Relaxed structures: P-31m SrSb2O6(11-20) on Pm-3m SrMnO3(111)

1 cell of SrSb2O6(11-20) on 2 of SrMnO3(111), with [0001] along [01-1]; the film is strained by +1.4% and +0.2% in the plane and −0.6% along its normal. The learned potential PET-MAD placed the film on the substrate, for up to three pairs of terminations. DFT then relaxed up to 6 Å on each side of the interface, with the rest of the substrate held and the rest of the film rigid, and the same atoms of each slab alone.

The interface (22 Mn, 108 O, 14 Sb and 29 Sr atoms), relaxed in r2SCAN+rVV10:
173
Lattice="2.679 4.6402 0 -8.037 4.6402 0 0 0 56" pbc="T T F"
O -5.833 6.071 6.754
Sr -0.197 0.283 7.042
Sr -2.436 4.54 6.995
O -4.184 2.434 7.189
O -1.338 2.375 7.188
O 0.031 4.677 7.186
Mn -2.774 1.639 7.938
Mn -5.383 6.209 8.382
O -3.941 5.403 8.996
O -5.221 7.86 8.991
Sr -0.079 3.198 9.206
Sr -5.247 3.052 9.313
O -1.236 0.774 9.385
O -2.676 3.119 9.374
O -1.337 5.428 9.379
O -6.654 5.49 9.381
Mn -0.015 0.052 10.445
Mn -2.62 4.624 10.403
Sr -2.651 1.544 11.438
O 1.353 3.787 11.474
O -4.067 3.919 11.471
O -2.74 6.198 11.477
O -4.053 8.475 11.464
O 0.011 1.519 11.603
O -1.339 3.869 11.556
Sr -5.375 6.191 11.598
Mn -5.358 3.094 12.611
Mn 0 3.094 12.611
Sr 0 0 13.705
O -4.019 2.32 13.705
O -1.34 2.32 13.705
O 1.339 2.32 13.705
O -5.358 4.64 13.705
Sr -2.679 4.64 13.705
O 0 4.64 13.705
O -4.019 6.96 13.705
Mn -2.679 1.547 14.798
Mn -5.358 6.187 14.798
O -1.34 0.773 15.892
Sr -5.358 3.094 15.892
O -2.679 3.094 15.892
Sr 0 3.094 15.892
O -6.697 5.413 15.892
O -4.018 5.413 15.892
O -1.339 5.413 15.892
O -5.358 7.734 15.892
Mn 0 0 16.986
Mn -2.679 4.64 16.986
Sr -2.679 1.547 18.079
O 0 1.547 18.079
O -6.698 3.867 18.079
O -4.019 3.867 18.079
O -1.339 3.867 18.079
O 1.34 3.867 18.079
Sr -5.358 6.187 18.079
O -2.679 6.187 18.079
Mn -5.358 3.094 19.173
Mn 0 3.094 19.173
Sr 0 0 20.267
O -4.019 2.32 20.267
O -1.34 2.32 20.267
O 1.339 2.32 20.267
O -5.358 4.64 20.267
Sr -2.679 4.64 20.267
O 0 4.64 20.267
O -4.019 6.96 20.267
Mn -2.679 1.547 21.36
Mn -5.358 6.187 21.36
O -1.339 0.773 22.454
Sr -5.358 3.094 22.454
O -2.679 3.094 22.454
Sr 0 3.094 22.454
O -6.697 5.413 22.454
O -4.018 5.413 22.454
O -1.339 5.413 22.454
O -5.358 7.734 22.454
Mn 0 0 23.548
Mn -2.679 4.64 23.548
Sr -2.679 1.547 24.642
O 0 1.547 24.642
O -6.698 3.867 24.642
O -4.019 3.867 24.642
O -1.339 3.867 24.642
O 1.34 3.867 24.642
Sr -5.358 6.187 24.642
O -2.679 6.187 24.642
Mn -0.025 3.096 25.743
Mn -2.712 7.751 25.762
Sr -2.684 4.644 26.747
O -1.382 2.386 26.84
O -5.335 4.66 26.775
O 0.034 4.672 26.77
O -4.066 7.008 26.814
Sr -5.352 9.253 26.792
O 1.287 2.278 26.89
O -1.373 6.976 26.957
Mn -5.4 6.162 27.963
Mn -0.034 6.157 27.951
O -3.87 5.428 28.829
O -1.223 0.749 28.898
Sr 0.025 3.043 29.002
O -6.615 5.172 28.998
O -1.25 5.22 28.974
O -5.409 7.672 29.041
O -2.633 2.942 29.208
Sr -2.703 7.653 29.175
Mn -2.751 4.62 29.919
Mn 2.587 4.636 30.015
O 0.157 1.495 31.045
O -4.101 4.068 31.037
O 1.165 4.035 31.177
O -2.286 5.758 31.301
O -4.704 7.108 31.621
Sr -2.507 1.658 32.292
Sb -6.591 7.045 32.295
Sb -3.919 5.463 32.44
O -5.818 5.336 33.049
O -0.263 2.328 33.363
O -3.18 3.886 33.46
O 1.914 3.506 33.931
O -3.124 6.391 34.01
O -0.558 5.041 34.357
Sb 0.241 3.305 35.002
Sr -6.514 4 35.043
Sb -2.437 4.805 35.038
O -1.609 3.142 35.743
O 0.834 1.653 35.977
O -4.168 4.51 36.009
O 1.014 4.131 36.638
O -2.103 5.903 36.657
O -4.596 7.31 36.997
Sr -2.472 1.707 37.64
Sb -3.817 5.577 37.639
Sb -6.48 7.118 37.637
O -5.7 5.388 38.28
O -0.163 2.195 38.62
O -3.194 3.943 38.619
O 1.923 3.539 39.284
O -3.085 6.432 39.283
O -0.578 4.99 39.623
Sb 0.201 3.257 40.265
Sr -6.49 4.027 40.266
Sb -2.461 4.798 40.264
O -1.682 3.068 40.906
O 0.825 1.623 41.246
O -4.182 4.514 41.246
O 0.934 4.112 41.91
O -2.096 5.859 41.91
O -4.596 7.31 42.25
Sr -2.472 1.707 42.892
Sb -3.817 5.577 42.892
Sb -6.48 7.118 42.89
O -5.7 5.388 43.533
O -0.163 2.195 43.872
O -3.194 3.943 43.872
O 1.921 3.539 44.547
O -3.072 6.425 44.543
O -0.558 5.009 44.941
Sb 0.205 3.25 45.528
Sb -2.464 4.795 45.526
Sr -6.56 3.899 45.637
O -1.686 3.063 46.176
O 0.731 1.512 46.365
O -4.235 4.389 46.359
O 0.988 3.943 47.235
O -2.255 5.821 47.232
O -4.719 7.089 47.878
Sb -4.014 5.212 48.121
Sb -6.694 6.755 48.124
Sr -2.411 1.798 48.191
O -5.938 4.968 48.55
O -0.17 2.148 49.194
O -3.225 3.915 49.184

The strained slab of P-31m SrSb2O6(11-20) alone (42 O, 14 Sb and 7 Sr atoms), relaxed in r2SCAN+rVV10:
63
Lattice="2.679 4.6402 0 -8.037 4.6402 0 0 0 32" pbc="T T F"
O 1.032 4.167 7.101
O -2.06 5.956 7.103
O -4.295 7.794 7.872
Sr -2.49 1.638 8.119
Sb -3.564 5.972 8.171
Sb -6.238 7.516 8.169
O -5.54 5.637 8.322
O 0.045 2.221 9.021
O -3.254 4.125 9.021
O 1.972 3.675 9.944
O -2.961 6.522 9.946
O -0.579 4.951 10.086
Sr -6.392 4.164 10.567
Sb 0.2 3.229 10.741
Sb -2.46 4.764 10.741
O -1.719 2.976 11.252
O 0.828 1.606 11.706
O -4.179 4.495 11.707
O 0.846 4.066 12.422
O -2.059 5.743 12.423
O -4.589 7.289 12.721
Sr -2.465 1.686 13.364
Sb -3.81 5.557 13.363
Sb -6.472 7.098 13.362
O -5.693 5.367 14.004
O -0.156 2.174 14.344
O -3.187 3.922 14.344
O 1.93 3.518 15.008
O -3.077 6.412 15.008
O -0.57 4.969 15.348
Sb 0.209 3.237 15.989
Sr -6.483 4.006 15.99
Sb -2.454 4.778 15.988
O -1.675 3.047 16.631
O 0.832 1.602 16.97
O -4.175 4.494 16.97
O 0.941 4.092 17.634
O -2.089 5.838 17.635
O -4.589 7.289 17.974
Sr -2.465 1.686 18.616
Sb -3.81 5.557 18.616
Sb -6.472 7.098 18.614
O -5.693 5.367 19.257
O -0.156 2.174 19.596
O -3.187 3.922 19.596
O 1.929 3.518 20.271
O -3.064 6.404 20.267
O -0.551 4.989 20.666
Sb -2.457 4.774 21.25
Sb 0.212 3.23 21.253
Sr -6.553 3.878 21.361
O -1.679 3.043 21.9
O 0.738 1.492 22.089
O -4.228 4.369 22.084
O 0.996 3.922 22.959
O -2.248 5.801 22.956
O -4.712 7.069 23.602
Sb -4.006 5.191 23.845
Sb -6.687 6.734 23.848
Sr -2.404 1.778 23.915
O -5.931 4.947 24.274
O -0.162 2.127 24.918
O -3.218 3.895 24.909

The interface (22 Mn, 108 O, 14 Sb and 29 Sr atoms), relaxed in r2SCAN+rVV10:
173
Lattice="2.679 4.6402 0 -8.037 4.6402 0 0 0 57.6" pbc="T T F"
O -4.795 2.974 7.14
O -0.761 3.706 7.13
Sr -2.876 4.591 7.587
Mn -0.268 3.197 8.667
Mn -2.671 7.626 8.741
O 1.079 2.185 9.217
O -4.299 7.037 9.155
O -1.711 2.415 9.362
O -5.278 4.613 9.44
Sr 2.6 4.654 9.514
O 0.144 4.59 9.684
O -1.716 6.531 9.7
Mn -5.281 6.135 10.529
Mn -0.133 6.193 10.583
O -5.404 7.749 11.535
O -6.649 5.388 11.608
O -1.237 0.868 11.661
O -2.763 3.064 11.712
O -3.993 5.517 11.688
Sr -5.33 3.093 11.818
Sr -0.021 3.103 11.758
O -1.204 5.351 11.858
Mn -2.662 4.634 12.716
Mn -0.012 0.024 12.761
Sr -2.679 1.547 13.877
O 0 1.547 13.877
O -6.698 3.867 13.877
O -4.019 3.867 13.877
O -1.339 3.867 13.877
O 1.34 3.867 13.877
Sr -5.358 6.187 13.877
O -2.679 6.187 13.877
Mn -5.358 3.094 14.971
Mn 0 3.094 14.971
Sr 0 0 16.065
O -4.019 2.32 16.065
O -1.34 2.32 16.065
O 1.339 2.32 16.065
O -5.358 4.64 16.065
Sr -2.679 4.64 16.065
O 0 4.64 16.065
O -4.019 6.96 16.065
Mn -2.679 1.547 17.159
Mn -5.358 6.187 17.159
O -1.34 0.773 18.252
Sr -5.358 3.094 18.252
O -2.679 3.094 18.252
Sr 0 3.094 18.252
O -6.697 5.413 18.252
O -4.018 5.413 18.252
O -1.339 5.413 18.252
O -5.358 7.734 18.252
Mn 0 0 19.346
Mn -2.679 4.64 19.346
Sr -2.679 1.547 20.44
O 0 1.547 20.44
O -6.698 3.867 20.44
O -4.019 3.867 20.44
O -1.339 3.867 20.44
O 1.34 3.867 20.44
Sr -5.358 6.187 20.44
O -2.679 6.187 20.44
Mn -5.358 3.094 21.533
Mn 0 3.094 21.533
Sr 0 0 22.627
O -4.019 2.32 22.627
O -1.34 2.32 22.627
O 1.339 2.32 22.627
O -5.358 4.64 22.627
Sr -2.679 4.64 22.627
O 0 4.64 22.627
O -4.019 6.96 22.627
Mn -2.679 1.547 23.721
Mn -5.358 6.187 23.721
O -1.339 0.773 24.814
Sr -5.358 3.094 24.814
O -2.679 3.094 24.814
Sr 0 3.094 24.814
O -6.697 5.413 24.814
O -4.018 5.413 24.814
O -1.339 5.413 24.814
O -5.358 7.734 24.814
Mn 0 0 25.908
Mn -2.679 4.64 25.908
Sr -2.681 1.55 26.97
O 0.024 1.573 26.957
O -4.009 3.881 27.022
O -1.365 3.868 27.033
O 1.324 3.93 27.015
Sr -5.354 6.174 27.007
O -2.618 6.176 26.981
O -4.021 8.474 26.978
Mn 0.018 3.078 28.092
Mn -2.724 7.754 28.054
O 1.318 2.336 29.104
O -3.985 6.863 29.089
O -1.277 2.204 29.195
Sr -7.98 4.621 29.169
O -5.435 4.57 29.154
Sr -2.707 4.668 29.242
O -3.983 2.35 29.289
O -0.027 4.628 29.322
Mn -2.683 1.623 30.225
Mn -5.326 6.236 30.357
Sr -5.396 3.152 31.223
O -5.296 7.76 31.167
Sr 0.203 3.201 31.333
O -4.064 5.416 31.302
O -6.84 5.59 31.444
O -2.224 2.926 31.462
O -1.004 5.674 31.772
O 1.365 4.866 32.532
Sb -2.374 1.813 33.148
Sb -7.503 5.047 33.252
O -3.597 8.205 33.331
O -0.482 2.253 33.65
Sr -3.866 5.725 33.749
O -3.16 3.377 34.074
O -6.156 5.844 34.505
O -0.463 5.606 34.788
O -5.448 8.891 35.009
O -2.955 7.045 35.566
Sr 0.446 3.35 35.848
Sb -3.704 2.619 35.864
Sb -6.347 4.297 35.88
O -4.383 4.474 36.316
O -1.966 2.938 36.782
O -6.84 5.911 36.98
O -4.389 8.072 37.533
O -1.331 6.262 37.552
O 1.149 4.85 37.873
Sb -2.306 1.936 38.513
Sb -7.678 5.041 38.514
Sr -3.653 5.811 38.515
O -0.418 2.127 39.156
O -2.921 3.568 39.495
O -5.951 5.319 39.495
O -0.363 5.73 40.16
O -5.373 8.62 40.159
O -2.87 7.17 40.499
Sb -3.659 2.721 41.141
Sr 0.365 3.491 41.142
Sb -6.325 4.256 41.14
O -4.436 4.447 41.782
O -1.932 2.999 42.122
O -6.94 5.889 42.122
O -1.354 6.3 42.785
O -4.382 8.05 42.786
O 1.149 4.85 43.126
Sb -2.306 1.936 43.766
Sb -7.678 5.041 43.767
Sr -3.653 5.811 43.768
O -0.418 2.127 44.409
O -2.921 3.568 44.748
O -5.951 5.319 44.748
O -0.364 5.731 45.423
O -5.36 8.612 45.418
O -2.877 7.143 45.817
Sb -3.651 2.722 46.404
Sb -6.323 4.261 46.401
Sr 0.442 3.616 46.513
O -4.435 4.453 47.052
O -1.883 3.135 47.241
O -6.858 5.997 47.235
O -1.18 6.337 48.111
O -4.429 8.207 48.108
O 1.278 5.066 48.754
Sb -2.099 2.304 49
Sb -7.459 5.394 48.997
Sr -3.702 5.713 49.067
O -0.173 2.543 49.426
O -2.884 3.597 50.069
O -5.942 5.36 50.06
